Relaxed point defects in Cu2CdSiSe3S (Cm)

Each is one defect in a periodic cell, named by the atoms that it adds and removes. Nearby atoms may have rearranged, and its site needn't be the most stable one. Unless it was free, the lattice is the bulk crystal's, which may come from another functional.

One S vacancy (Cd6Cu12S5Se18Si6, charge +2), loosely relaxed in r2SCAN:
47
Lattice="3.9344 -8.0222 -5.3699 4.0626 -8.0222 5.3594 -7.997 -8.0222 0.0105" pbc="T T T"
S -0.303 -12.058 -4.131
Cd 1.896 -12.092 -2.861
Si -1.991 -11.994 -2.796
Cd -1.391 -16.013 -2.307
Si 1.114 -8.043 -2.02
Se 2.258 -6.196 -1.458
Se -2.124 -18.318 -1.393
Se 2.055 -14.268 -1.352
Se -1.975 -10.189 -1.386
Se 2.232 -9.895 -1.395
Se -1.969 -5.846 -1.379
Se 2.022 -17.831 -1.336
Se 5.977 -13.822 -1.3
Se -2.044 -13.743 -1.301
Se -5.879 -9.731 -1.26
Cu 0.134 -21.57 -0.463
Cu 0.121 -2.545 -0.481
Cu 0.177 -6.381 -0.288
Cu 0.138 -9.821 -0.249
Cu -0.086 -17.916 -0.132
Cu 0.012 -14.098 -0.071
Cu 3.948 -18.15 0.075
Cu 3.964 -13.961 0.097
Cu -3.966 -13.928 0.137
Cu -3.903 -10.155 0.056
Cu -3.903 -5.903 0.054
Cu 4.055 -10.124 0.164
S -0.318 -16.033 1.118
Se 0.269 -11.982 1.119
Se 0.241 -4.24 1.122
Se 0.212 -19.958 1.22
Se -3.765 -16.035 1.248
Se -3.595 -8.028 1.161
Se 4.244 -16.065 1.263
S 3.764 -12.054 1.26
S -4.208 -12.024 1.27
S -0.092 -8.079 1.255
Cd 1.816 -16.031 2.439
Si 2.058 -4.071 2.535
Si -1.921 -16.012 2.583
Cd -1.964 -12.004 2.558
Si 2.044 -12.037 2.574
Cd 5.918 -11.905 2.597
Si -1.801 -8.033 2.575
Cd 2.029 -8.03 2.683
Se -1.791 -14.227 4.01
Se 2.02 -10.279 4.055

One S vacancy (Cd6Cu12S5Se18Si6, charge -2), relaxed in r2SCAN:
47
Lattice="3.9344 -8.0222 -5.3699 4.0626 -8.0222 5.3594 -7.997 -8.0222 0.0105" pbc="T T T"
S -0.254 -12.04 -4.078
Cd -3.235 -16.029 -4.001
Si -1.955 -12.108 -2.705
Cd 1.908 -11.96 -2.659
Si 2.253 -7.999 -2.703
Se -1.994 -18.114 -1.47
Se -2.03 -13.975 -1.45
Se -5.768 -9.861 -1.449
Se 2.072 -17.84 -1.289
Se 2.078 -14.244 -1.307
Se 6.068 -13.82 -1.314
Se -1.968 -10.265 -1.308
Se -1.98 -5.839 -1.291
Se 1.983 -9.807 -1.182
Se 1.946 -6.216 -1.178
Cu 0.232 -21.963 -0.272
Cu 0.245 -2.083 -0.207
Cu -0.039 -17.984 -0.073
Cu -0.038 -14.167 -0.112
Cu -3.964 -13.896 0.003
Cu 4.071 -10.186 -0.046
Cu 4.05 -18.12 0.091
Cu 4.052 -13.969 0.09
Cu -0.021 -9.925 0.104
Cu -0.048 -6.101 0.133
Cu -3.903 -10.035 0.164
Cu -3.95 -5.982 0.154
Se 0.303 -20.076 1.19
Se -3.695 -16.064 1.192
S -0.156 -16.07 1.163
Se 0.32 -12.084 1.206
Se 4.34 -16.05 1.286
S -4.216 -12.029 1.268
S 3.834 -12.044 1.277
S -0.201 -8.031 1.301
Se 0.241 -3.973 1.264
Se -3.864 -8.015 1.44
Si -1.832 -16.06 2.513
Cd -1.997 -11.942 2.535
Cd 2.028 -16.074 2.554
Cd 6.039 -12.157 2.6
Si 2.13 -12.064 2.622
Si -1.937 -8.014 2.617
Cd 2.04 -8.022 2.601
Si -5.889 -11.964 2.665
Se -1.716 -14.221 3.871
Se 2.151 -10.258 4.07

One S vacancy (Cd6Cu12S5Se18Si6, charge +1, atomic moments summing to 0.7 μB), loosely relaxed in r2SCAN:
47
Lattice="3.9344 -8.0222 -5.3699 4.0626 -8.0222 5.3594 -7.997 -8.0222 0.0105" pbc="T T T"
S -0.3 -12.062 -4.133
Si -1.988 -12.005 -2.796
Cd 1.896 -12.044 -2.83
Cd -1.398 -16.005 -2.314
Si 0.884 -8.049 -1.909
Se 2.28 -6.247 -1.516
Se -2.1 -18.306 -1.38
Se 2.053 -14.255 -1.36
Se -1.971 -10.188 -1.41
Se 2.231 -9.872 -1.422
Se -1.973 -5.854 -1.405
Se 2.016 -17.844 -1.328
Se 5.975 -13.8 -1.317
Se -2.051 -13.744 -1.29
Se -5.868 -9.746 -1.274
Cu 0.126 -21.55 -0.459
Cu 0.123 -2.537 -0.49
Cu 0.164 -6.332 -0.273
Cu 0.128 -9.852 -0.225
Cu -0.073 -17.918 -0.097
Cu 0.012 -14.101 -0.071
Cu -3.885 -10.149 0.048
Cu -3.896 -5.902 0.045
Cu 3.951 -18.154 0.077
Cu 3.963 -13.956 0.094
Cu -4.023 -13.943 0.128
Cu 4.024 -10.111 0.143
S -0.296 -16.025 1.134
Se 0.268 -11.989 1.128
Se 0.247 -4.214 1.134
Se 0.205 -19.958 1.24
Se 4.33 -16.066 1.204
Se -3.581 -8.026 1.165
Se -3.756 -16.036 1.251
S -4.197 -12.023 1.258
S 3.774 -12.045 1.254
S -0.095 -8.077 1.275
Cd 1.921 -16.036 2.349
Si -5.927 -12.066 2.539
Si -1.912 -16.02 2.582
Cd -1.963 -12.017 2.564
Si 2.053 -12.044 2.564
Si -1.788 -8.036 2.593
Cd 5.9 -11.982 2.655
Cd 2.029 -8.024 2.687
Se -1.801 -14.241 4.024
Se 2.021 -10.286 4.046

One S vacancy (Cd6Cu12S5Se18Si6, charge -1, atomic moments summing to 0.6 μB), relaxed in r2SCAN:
47
Lattice="3.9344 -8.0222 -5.3699 4.0626 -8.0222 5.3594 -7.997 -8.0222 0.0105" pbc="T T T"
S -0.255 -12.034 -4.084
Cd -3.377 -16.037 -3.874
Si -1.949 -12.103 -2.709
Cd 1.915 -12.001 -2.686
Si 2.179 -8.027 -2.689
Se -1.995 -18.088 -1.515
Se -2.021 -14.003 -1.502
Se -5.792 -9.811 -1.36
Se 2.076 -17.836 -1.287
Se 2.082 -14.258 -1.298
Se 6.055 -13.808 -1.321
Se -1.961 -10.267 -1.309
Se -1.963 -5.84 -1.306
Se 2 -9.824 -1.207
Se 1.988 -6.232 -1.223
Cu 0.192 -21.885 -0.245
Cu 0.201 -2.173 -0.24
Cu -0.05 -17.958 -0.091
Cu -0.052 -14.172 -0.12
Cu 4.097 -10.168 -0.052
Cu -3.925 -13.906 -0.02
Cu 4.046 -18.125 0.086
Cu 4.051 -13.95 0.084
Cu -0.02 -9.938 0.1
Cu -0.026 -6.129 0.094
Cu -3.88 -10.049 0.178
Cu -3.925 -5.963 0.152
Se 0.28 -20.024 1.219
Se -3.688 -16.058 1.195
S -0.169 -16.064 1.183
Se 0.313 -12.09 1.19
Se 4.366 -16.045 1.267
S -4.188 -12.047 1.257
S 3.845 -12.028 1.269
S -0.18 -8.039 1.307
Se 0.263 -4.015 1.253
Se -3.808 -8.006 1.414
Si -1.843 -16.047 2.538
Cd 2.026 -16.079 2.564
Si 2.135 -12.067 2.604
Cd 6.026 -12.093 2.636
Si -5.862 -11.96 2.649
Cd -1.979 -11.967 2.566
Si -1.915 -8.018 2.617
Cd 2.05 -8.012 2.596
Se -1.754 -14.239 3.959
Se 2.123 -10.258 4.047

One Se vacancy (Cd6Cu12S6Se17Si6, charge +2), relaxed in r2SCAN:
47
Lattice="3.9344 -8.0222 -5.3699 4.0626 -8.0222 5.3594 -7.997 -8.0222 0.0105" pbc="T T T"
S 3.611 -8.028 -4.199
S -0.211 -12.014 -4.086
Si -1.939 -12.019 -2.79
Cd 2.023 -11.941 -2.813
Si 1.945 -8.013 -2.811
Cd -2.587 -16.043 -2.477
Se -1.882 -18.28 -1.39
Se 1.96 -14.217 -1.362
Se -1.875 -13.834 -1.365
Se 5.988 -13.83 -1.362
Se 2.02 -6.224 -1.382
Se 1.995 -17.877 -1.319
Se -1.982 -10.255 -1.31
Se -6.024 -9.772 -1.3
Se 2.03 -9.777 -1.324
Se -1.96 -5.783 -1.303
Cu -4.103 -10.667 -0.375
Cu -4.096 -5.415 -0.395
Cu -3.937 -13.966 -0.085
Cu 4.075 -10.166 -0.077
Cu -0.053 -22.146 0.012
Cu 4.036 -18.185 -0.017
Cu 3.97 -13.938 -0.013
Cu 0.022 -9.928 0.015
Cu 0.05 -6.107 0.015
Cu -0.06 -1.902 -0.009
Cu -0.01 -17.958 0.096
Cu 0.005 -14.149 0.095
Se -3.633 -16.075 1.12
Se 0.308 -3.998 1.147
Se 0.301 -20.072 1.189
Se 4.187 -16.063 1.174
S -4.151 -12.135 1.25
Se 0.319 -12.034 1.164
S 3.823 -12.043 1.205
S -0.174 -8.021 1.209
S -0.151 -16.056 1.262
Cd -1.933 -12.077 2.533
Cd 2.164 -7.99 2.53
Cd -1.988 -20.008 2.588
Si -1.857 -16.044 2.572
Cd 1.991 -16.028 2.648
Si -5.88 -12.061 2.554
Si 2.141 -12.031 2.564
Si -1.363 -8.028 2.934
Se -1.985 -14.272 4.024
Se 2.071 -10.22 3.961

One Se vacancy (Cd6Cu12S6Se17Si6, charge -2), loosely relaxed in r2SCAN:
47
Lattice="3.9344 -8.0222 -5.3699 4.0626 -8.0222 5.3594 -7.997 -8.0222 0.0105" pbc="T T T"
S -0.237 -12.084 -4.016
S 3.809 -8.013 -3.988
Si 2.078 -8.028 -2.778
Si -1.964 -12.108 -2.687
Cd 1.97 -12.077 -2.64
Se -1.934 -18.084 -1.547
Se -1.979 -13.996 -1.472
Se -6.13 -9.81 -1.4
Se 6.024 -13.792 -1.316
Se -2.044 -10.253 -1.268
Se 2.004 -9.805 -1.287
Se 1.972 -6.232 -1.327
Se -2.056 -5.814 -1.258
Se 2.083 -17.861 -1.215
Se 2.069 -14.28 -1.24
Cu -4.182 -10.265 -0.161
Cu -0.042 -14.129 -0.052
Cu -3.941 -13.942 -0.063
Cu 4.125 -10.154 -0.116
Cu -4.173 -5.812 -0.083
Cu -0.045 -17.966 -0.039
Cu -0.024 -22.209 0.095
Cu 4.038 -18.202 0.125
Cu 4.033 -13.922 0.085
Cu -0.027 -9.896 0.068
Cu -0.034 -6.158 0.062
Cu -0.067 -1.851 0.135
Se 0.3 -20.053 1.218
Se -3.752 -16.064 1.155
S -0.22 -16.055 1.222
Se 4.25 -16.056 1.249
S -4.237 -12.052 1.194
Se 0.257 -12.048 1.214
Se 0.254 -4.026 1.224
S 3.783 -11.994 1.252
Cd -4.598 -8.023 1.346
S -0.206 -8.033 1.311
Si -1.935 -16.022 2.532
Cd 6.012 -12.059 2.549
Cd 1.951 -16.049 2.624
Si -5.901 -11.971 2.626
Si 2.082 -12.026 2.614
Cd -2.056 -11.901 2.572
Si -2.062 -8.051 2.597
Cd 1.987 -7.986 2.581
Se -2.039 -14.199 3.916
Se 2.069 -10.234 4.048

One Se vacancy (Cd6Cu12S6Se17Si6, charge -1, atomic moments summing to 0.6 μB), relaxed in r2SCAN:
47
Lattice="3.9344 -8.0222 -5.3699 4.0626 -8.0222 5.3594 -7.997 -8.0222 0.0105" pbc="T T T"
S -0.245 -12.043 -4.015
S 3.771 -8.016 -4
Si 2.058 -8.029 -2.778
Si -1.987 -12.111 -2.701
Cd 1.984 -12.035 -2.67
Se -1.935 -18.074 -1.571
Se -1.986 -14.021 -1.513
Se 2.044 -17.841 -1.257
Se 2.038 -14.27 -1.269
Se 6.009 -13.793 -1.313
Se -2.041 -10.265 -1.273
Se -6.099 -9.795 -1.333
Se 2.002 -9.795 -1.275
Se 1.969 -6.237 -1.327
Se -2.037 -5.815 -1.286
Cu -4.16 -10.374 -0.162
Cu -0.075 -14.134 -0.058
Cu -3.935 -13.962 -0.072
Cu 4.134 -10.142 -0.108
Cu -4.151 -5.7 -0.142
Cu -0.072 -17.942 -0.04
Cu -0.033 -6.147 0.049
Cu -0.059 -22.195 0.116
Cu 4.024 -18.186 0.082
Cu 4.019 -13.925 0.077
Cu -0.034 -9.909 0.063
Cu -0.081 -1.852 0.13
Se 0.278 -20.033 1.204
Se -3.743 -16.066 1.187
Se 4.232 -16.059 1.245
S -0.224 -16.044 1.23
S -4.206 -12.104 1.239
Se 0.249 -12.056 1.202
S 3.783 -11.996 1.244
Se 0.264 -4.024 1.206
S -0.244 -8.03 1.291
Cd -4.443 -8.027 1.451
Cd 1.949 -16.063 2.611
Si -1.921 -16.035 2.559
Si -5.906 -11.979 2.628
Cd -2.021 -11.959 2.601
Si 2.077 -12.022 2.597
Cd 6.004 -12.05 2.576
Si -2 -8.032 2.617
Cd 1.982 -7.983 2.589
Se -2.034 -14.239 3.993
Se 2.065 -10.233 4.035

One Cd vacancy (Cd5Cu12S6Se18Si6, charge -2), relaxed in r2SCAN:
47
Lattice="3.9344 -8.0222 -5.3699 4.0626 -8.0222 5.3594 -7.997 -8.0222 0.0105" pbc="T T T"
S -0.266 -12.033 -4.117
S 3.799 -8.027 -4.05
Cd 1.942 -12.026 -2.786
Si 2.089 -8.028 -2.837
Si -1.963 -12.094 -2.731
Se -1.983 -18.12 -1.517
Se -1.994 -13.967 -1.505
Se 2.033 -17.838 -1.36
Se 2.045 -14.271 -1.364
Se 2.017 -6.238 -1.377
Se 6.049 -13.812 -1.326
Se -1.996 -10.255 -1.327
Se -5.961 -9.808 -1.316
Se 2.024 -9.804 -1.336
Se -1.991 -5.805 -1.325
Cu -0.07 -17.936 -0.072
Cu -0.063 -14.161 -0.109
Cu -3.922 -13.91 -0.068
Cu 4.1 -10.165 -0.081
Cu 4.004 -18.158 -0.007
Cu 4.015 -13.925 -0.001
Cu -0.002 -9.924 0.003
Cu 0.02 -6.125 -0.004
Cu 0.024 -22.201 0.066
Cu -3.978 -10.061 0.102
Cu -3.999 -5.967 0.085
Cu 0.007 -1.859 0.064
Se 0.297 -20.031 1.167
Se -3.71 -16.056 1.172
Se 4.251 -16.052 1.196
S -0.207 -16.05 1.211
S -4.21 -12.058 1.222
Se 0.279 -12.075 1.162
S 3.81 -12.027 1.229
S -0.164 -8.029 1.242
Se 0.288 -4.025 1.197
Se -3.823 -8.011 1.349
Si -1.928 -8.026 2.525
Cd -1.959 -20.037 2.569
Cd 1.975 -16.055 2.586
Si -1.894 -16.05 2.577
Si -5.882 -11.975 2.637
Cd -2.016 -12.029 2.559
Si 2.102 -12.041 2.57
Cd 2.035 -7.996 2.586
Se -1.907 -14.26 4.012
Se 2.105 -10.252 4.012

One Si vacancy (Cd6Cu12S6Se18Si5, charge -4), loosely relaxed in r2SCAN:
47
Lattice="3.9344 -8.0222 -5.3699 4.0626 -8.0222 5.3594 -7.997 -8.0222 0.0105" pbc="T T T"
S 3.702 -8.017 -4.255
S -0.255 -12.018 -4.124
Cd -2.289 -16.032 -2.917
Si -1.958 -12.028 -2.785
Cd 1.926 -11.791 -2.605
Cd 1.959 -4.209 -2.573
Se 2.006 -17.839 -1.362
Se 2.022 -14.217 -1.429
Se 6.036 -13.807 -1.355
Se -1.972 -10.227 -1.365
Se -5.932 -9.826 -1.397
Se -2.002 -18.241 -1.345
Se -2.002 -13.83 -1.346
Se 2.044 -9.683 -1.27
Se 2.023 -6.391 -1.343
Se -1.95 -5.829 -1.303
Cu 0.018 -14.158 -0.069
Cu 0.067 -22.197 -0.032
Cu -0.017 -17.956 0.002
Cu 3.976 -14.051 0.045
Cu -4.126 -13.875 -0.01
Cu 3.911 -10.234 0.011
Cu -3.974 -10.096 -0.005
Cu 0.079 -9.958 -0.021
Cu 0.132 -6.101 0.02
Cu -3.978 -5.885 0.014
Cu 0.03 -1.855 -0.03
Cu 3.977 -18.04 0.065
Se 0.274 -20.062 1.196
Se -3.689 -16.054 1.168
S -0.171 -16.041 1.213
Se 4.383 -16.049 1.233
Se 0.283 -12.089 1.202
S -0.229 -8.053 1.227
Se -3.768 -8.008 1.232
Se 0.24 -3.976 1.223
S 3.841 -12.11 1.287
S -4.208 -11.989 1.258
Cd 2.162 -16.019 2.388
Cd -2.001 -12.002 2.546
Cd 2.01 -8.008 2.547
Si -1.871 -16.05 2.55
Si 2.13 -12.077 2.593
Si -5.927 -12.003 2.593
Si -1.911 -8.011 2.57
Se -1.86 -14.232 3.952
Se 2.075 -10.262 3.992

One Si vacancy (Cd6Cu12S6Se18Si5, charge -3, atomic moments summing to 0.8 μB), relaxed in r2SCAN:
47
Lattice="3.9344 -8.0222 -5.3699 4.0626 -8.0222 5.3594 -7.997 -8.0222 0.0105" pbc="T T T"
S 3.697 -8.009 -4.224
S -0.257 -12.01 -4.126
Cd -2.266 -16.032 -2.923
Si -1.959 -12.025 -2.78
Cd 1.932 -11.76 -2.659
Cd 1.968 -4.261 -2.652
Se -2.003 -18.251 -1.363
Se 1.999 -17.829 -1.352
Se 2.004 -14.185 -1.434
Se -1.99 -13.832 -1.352
Se -1.967 -10.226 -1.363
Se -5.925 -9.875 -1.411
Se 6.025 -13.808 -1.348
Se 2.016 -6.405 -1.279
Se -1.963 -5.828 -1.324
Se 2.035 -9.656 -1.244
Cu 0.018 -14.155 -0.054
Cu 0.078 -22.215 -0.049
Cu -0.027 -17.966 0.002
Cu 3.952 -14.061 0.04
Cu -4.09 -13.889 -0.003
Cu 3.913 -10.226 0.008
Cu -3.973 -10.098 -0.004
Cu 0.079 -9.946 0.008
Cu 0.104 -6.082 0.023
Cu -3.977 -5.881 0.018
Cu 0.064 -1.815 -0.032
Cu 3.977 -18.034 0.066
Se 0.276 -20.081 1.186
Se -3.689 -16.062 1.187
S -0.175 -16.049 1.208
Se 4.386 -16.038 1.243
Se 0.284 -12.071 1.198
S -4.205 -12.005 1.244
Se -3.769 -8.01 1.22
Se 0.248 -3.963 1.191
S 3.831 -12.109 1.269
S -0.243 -8.033 1.255
Cd 2.151 -16.026 2.376
Si -1.862 -16.075 2.555
Si 2.13 -12.06 2.596
Si -5.919 -12.021 2.589
Cd -1.998 -12.003 2.556
Si -1.933 -7.998 2.586
Cd 2.005 -8.013 2.574
Se -1.852 -14.25 3.95
Se 2.085 -10.26 4.012

One interstitial S atom (Cd6Cu12S7Se18Si6, charge -2), loosely relaxed in r2SCAN:
49
Lattice="3.9344 -8.0222 -5.3699 4.0626 -8.0222 5.3594 -7.997 -8.0222 0.0105" pbc="T T T"
S -0.346 -12.045 -4.137
S 3.759 -7.85 -4.045
Cd 1.925 -12.023 -2.908
Si 2.011 -7.953 -2.786
Cd -2.062 -16.174 -2.712
Si -1.986 -12.088 -2.743
Se 2.13 -17.814 -1.473
Se -2.109 -5.68 -1.47
Se 1.983 -14.268 -1.448
Se 2.067 -9.787 -1.444
Se -1.912 -18.36 -1.268
Se -2.063 -13.915 -1.344
Se 5.999 -13.89 -1.291
Se -1.922 -10.283 -1.313
Se -5.9 -9.84 -1.339
Se 1.97 -6.184 -1.318
Cu -0.042 -14.63 -0.209
Cu -0.14 -5.66 -0.171
Cu 0.184 -18.08 -0.134
Cu 0.064 -9.558 -0.113
Cu 0.038 -22.11 -0.04
Cu 4.048 -18.089 -0.003
Cu 3.919 -13.894 -0.002
Cu -3.928 -10.182 0.029
Cu 4.021 -10.103 -0.019
Cu -4.017 -5.917 -0.002
Cu -4.045 -13.956 0.063
Cu 0.268 -1.645 0.145
Se 0.203 -12.614 0.948
S -0.469 -7.576 0.939
Se 0.242 -20.07 1.238
S -0.129 -16.3 1.247
Se -3.678 -16.062 1.244
Se 4.233 -15.991 1.202
S 3.701 -12 1.188
Se -3.847 -8.054 1.182
S -4.129 -12.074 1.295
Se 0.401 -3.853 1.288
S 1.017 -9.882 1.887
Cd -1.802 -12.007 2.441
Si 1.846 -11.773 2.425
Si -1.895 -7.942 2.404
Cd 5.854 -12.03 2.524
Si -1.821 -16.079 2.556
Cd 1.988 -16.001 2.694
Si -5.801 -12.112 2.651
Cd 2.43 -8.307 3.162
Se -1.912 -14.259 3.964
Se 2.336 -10.564 4.615

One interstitial S atom (Cd6Cu12S7Se18Si6, charge -1, atomic moments summing to 0.8 μB), relaxed in r2SCAN:
49
Lattice="3.9344 -8.0222 -5.3699 4.0626 -8.0222 5.3594 -7.997 -8.0222 0.0105" pbc="T T T"
S -0.326 -12.074 -4.147
S 3.744 -7.888 -4.056
Cd 1.935 -11.999 -2.897
Si -1.991 -12.091 -2.785
Si 2.004 -7.977 -2.775
Cd -2.1 -16.144 -2.699
Se 1.999 -14.27 -1.496
Se -2.122 -5.648 -1.474
Se 2.128 -17.802 -1.446
Se -2.082 -13.882 -1.356
Se -1.957 -10.276 -1.369
Se -5.878 -9.843 -1.393
Se 2.039 -9.801 -1.402
Se -1.914 -18.339 -1.279
Se 5.964 -13.849 -1.269
Se 1.958 -6.189 -1.341
Cu -0.035 -14.441 -0.215
Cu 0.022 -22.141 -0.053
Cu 0.162 -18.006 -0.095
Cu -0.14 -5.798 -0.147
Cu 4.059 -18.132 0.05
Cu -4.071 -13.943 0.04
Cu 3.869 -13.907 0.024
Cu -3.94 -10.17 0.012
Cu 4.022 -10.107 -0.032
Cu -4.034 -5.94 -0.02
Cu -0.011 -10.027 0.1
Cu 0.35 -1.713 0.177
S -0.581 -7.792 0.793
Se 0.186 -12.412 0.956
Se 0.255 -20.06 1.187
S -0.088 -16.168 1.208
Se -3.638 -16.049 1.193
Se 4.239 -16.007 1.199
S 3.703 -11.989 1.195
Se -3.902 -8.056 1.188
S -4.147 -12.065 1.274
Se 0.395 -3.924 1.266
S 1.103 -9.775 2.007
Si -1.939 -7.989 2.384
Si -1.789 -16.061 2.52
Cd -1.885 -12.004 2.501
Cd 5.894 -12.043 2.484
Si 1.918 -11.702 2.489
Si -5.808 -12.093 2.646
Cd 2.018 -15.969 2.684
Cd 2.647 -8.208 3.221
Se -1.918 -14.265 3.948
Se 2.364 -10.505 4.6

One interstitial Se atom (Cd6Cu12S6Se19Si6, charge -2), loosely relaxed in r2SCAN:
49
Lattice="3.9344 -8.0222 -5.3699 4.0626 -8.0222 5.3594 -7.997 -8.0222 0.0105" pbc="T T T"
S -0.515 -11.955 -4.225
S 3.835 -7.969 -4.064
Cd 1.905 -11.962 -3.272
Si -2.064 -11.985 -2.789
Si 2.11 -8.036 -2.762
Cd -1.973 -8.001 -2.692
Cd -2.085 -16.033 -2.527
Se 2.026 -14.156 -1.579
Se 1.939 -9.936 -1.505
Se -5.985 -9.769 -1.48
Se 1.887 -17.782 -1.41
Se 6.255 -13.924 -1.442
Se -1.933 -13.709 -1.319
Se -1.995 -10.228 -1.317
Se 2.073 -6.246 -1.322
Se -1.934 -5.824 -1.349
Se -2.072 -18.337 -1.243
Cu 4.126 -14.308 -0.378
Cu 3.85 -17.979 -0.165
Cu 3.796 -10.693 -0.14
Cu -4.075 -9.993 -0.088
Cu -0.068 -17.908 0.038
Cu 0.144 -14.116 -0.049
Cu -3.97 -13.591 0.017
Cu 0.01 -9.995 0.045
Cu 0.02 -6.147 0.009
Cu -3.904 -5.825 0.016
Cu 0.135 -1.755 0.006
Cu 0.137 -22.142 0.052
Se -3.335 -15.679 0.908
S 3.796 -12.597 1.089
Se 0.152 -20.035 1.222
Se 4.318 -16.065 1.24
S 0.018 -16.004 1.232
Se 0.321 -12.073 1.24
S -0.314 -8.059 1.202
Se -3.904 -7.947 1.192
Se 0.502 -4.042 1.171
S -4.102 -11.804 1.301
Se 2.988 -9.757 1.957
Si -1.793 -15.919 2.44
Cd 5.814 -12.054 2.499
Si -2.026 -7.985 2.465
Si -5.785 -12.058 2.629
Cd -1.912 -12.072 2.577
Si 2.24 -11.835 2.614
Cd 1.299 -8.357 3.299
Se -1.82 -14.254 4.031
Se 2.078 -10.735 4.85

One interstitial Se atom (Cd6Cu12S6Se19Si6, charge -1, atomic moments summing to 0.8 μB), loosely relaxed in r2SCAN:
49
Lattice="3.9344 -8.0222 -5.3699 4.0626 -8.0222 5.3594 -7.997 -8.0222 0.0105" pbc="T T T"
S -0.421 -12.009 -4.186
S 3.815 -7.973 -4.08
Cd 1.921 -11.954 -3.08
Si -2.014 -12.016 -2.772
Si 2.093 -8.013 -2.778
Cd -1.989 -8.005 -2.676
Cd -2.063 -16.04 -2.608
Se 2.012 -14.196 -1.524
Se -5.989 -9.808 -1.46
Se 1.9 -17.809 -1.447
Se 6.242 -13.931 -1.44
Se 2.021 -9.856 -1.425
Se -1.941 -5.796 -1.386
Se -2.005 -18.349 -1.32
Se -1.934 -13.754 -1.303
Se -1.977 -10.247 -1.321
Se 2.031 -6.229 -1.345
Cu 4.118 -14.193 -0.308
Cu 3.778 -18.03 -0.057
Cu -4.06 -10.077 -0.088
Cu -3.96 -5.854 -0.061
Cu 0.138 -22.153 0.037
Cu -0.033 -17.943 0.007
Cu 0.124 -14.112 -0.011
Cu -4.013 -13.739 -0.022
Cu 0.031 -9.939 0.008
Cu -0.014 -6.141 -0.008
Cu 3.961 -10.287 0.052
Cu 0.117 -1.814 0.065
Se -3.318 -15.872 0.79
S 3.83 -12.406 1.05
Se -3.887 -7.982 1.131
Se 0.227 -20.05 1.204
S 0.019 -16.041 1.213
Se 4.296 -16.035 1.229
Se 0.351 -12.022 1.207
S -4.124 -11.92 1.248
S -0.318 -8.039 1.204
Se 0.425 -4.048 1.175
Se 2.962 -9.652 2.139
Si -1.777 -16.014 2.424
Cd -1.908 -12.062 2.524
Cd 5.892 -12.062 2.474
Si -2.044 -7.989 2.454
Si -5.806 -12.1 2.593
Si 2.232 -11.817 2.595
Cd 1.121 -8.302 3.385
Se -1.87 -14.281 3.941
Se 2.017 -10.68 4.78

One interstitial Cd atom (Cd7Cu12S6Se18Si6, charge +2), relaxed in r2SCAN:
49
Lattice="3.9344 -8.0222 -5.3699 4.0626 -8.0222 5.3594 -7.997 -8.0222 0.0105" pbc="T T T"
S -0.264 -11.996 -4.154
S 3.785 -8.047 -4.081
Si -1.928 -12.027 -2.767
Cd 1.943 -11.961 -2.838
Cd -2.038 -16.021 -2.686
Cd -2.027 -8.019 -2.663
Si 2.077 -8.03 -2.729
Se 1.974 -14.241 -1.451
Se 1.972 -17.822 -1.424
Se -5.897 -9.84 -1.422
Se -1.963 -18.283 -1.336
Se -1.941 -13.805 -1.307
Se -1.955 -10.262 -1.313
Se 2.05 -9.818 -1.312
Se 2.054 -6.239 -1.328
Se -1.942 -5.78 -1.298
Se 6.06 -13.747 -1.233
Cu 3.925 -18.079 -0.023
Cu 0.019 -17.976 -0.018
Cu 0.045 -14.111 -0.007
Cu 3.909 -13.978 -0.008
Cu -3.969 -13.935 0.015
Cu -3.981 -10.174 -0.012
Cu 4.028 -10.154 0.003
Cu 0.032 -9.901 0.012
Cu 0.053 -6.144 0.015
Cu -3.973 -5.849 0
Cu 0.147 -1.918 0.044
Cu 0.173 -22.182 0.058
Se -3.567 -16.06 1.127
Se -3.868 -8.021 1.096
Se 0.321 -20.063 1.187
S 0.005 -16.054 1.159
S -4.173 -12.054 1.232
S 3.807 -12.057 1.216
Se 0.306 -12.018 1.176
S -0.299 -8.029 1.216
Se 0.315 -4.042 1.191
Se 4.286 -16.044 1.253
Si -1.682 -16.065 2.448
Cd 6.021 -12.095 2.526
Cd -1.969 -12.029 2.53
Si -2.076 -8.014 2.454
Si 2.116 -12.068 2.552
Si -5.855 -12.011 2.567
Cd 0.648 -7.993 3.568
Cd 3.587 -8.021 3.578
Se -1.827 -14.278 3.938
Se 2.115 -10.308 4.088

One interstitial Cd atom (Cd7Cu12S6Se18Si6, charge +1, atomic moments summing to 0.6 μB), relaxed in r2SCAN:
49
Lattice="3.9344 -8.0222 -5.3699 4.0626 -8.0222 5.3594 -7.997 -8.0222 0.0105" pbc="T T T"
S -0.256 -12.009 -4.158
S 3.774 -8.026 -4.07
Cd 1.964 -11.964 -2.856
Si -1.922 -12.027 -2.768
Cd -2.058 -15.96 -2.692
Cd -2.001 -8.097 -2.684
Si 2.075 -8.029 -2.724
Se 1.971 -14.242 -1.455
Se 1.984 -17.819 -1.405
Se -5.902 -9.835 -1.431
Se -1.978 -18.171 -1.329
Se -1.958 -13.781 -1.293
Se -1.935 -10.289 -1.29
Se 2.051 -9.826 -1.306
Se 2.041 -6.231 -1.322
Se -1.945 -5.902 -1.303
Se 6.061 -13.586 -1.222
Cu 0.129 -22.174 0.033
Cu 3.977 -18.106 -0.046
Cu 0.014 -17.966 -0.014
Cu 0.042 -14.123 -0.012
Cu 3.93 -14.005 -0.044
Cu -3.998 -13.901 0.037
Cu -3.985 -10.158 -0.021
Cu 4.011 -10.184 0.036
Cu 0.056 -9.928 0.047
Cu 0.048 -6.109 0.048
Cu -3.974 -5.87 0.002
Cu 0.105 -1.873 0.001
Se -3.534 -16.052 1.086
Se -3.87 -8.027 1.117
Se 0.325 -20.058 1.19
S 0.011 -16.052 1.177
Se 4.297 -16.062 1.246
Se 0.312 -12.056 1.196
S 3.795 -12.109 1.215
S -0.32 -8.032 1.201
Se 0.335 -3.987 1.186
S -4.174 -12.017 1.251
Si -1.692 -16.06 2.449
Cd 6.012 -12.089 2.512
Cd -1.965 -12.029 2.542
Si -2.063 -8.021 2.464
Si 2.12 -12.173 2.585
Si -5.854 -11.918 2.603
Cd 0.743 -8.006 3.535
Cd 3.491 -7.988 3.514
Se -1.837 -14.282 3.945
Se 2.128 -10.451 4.068
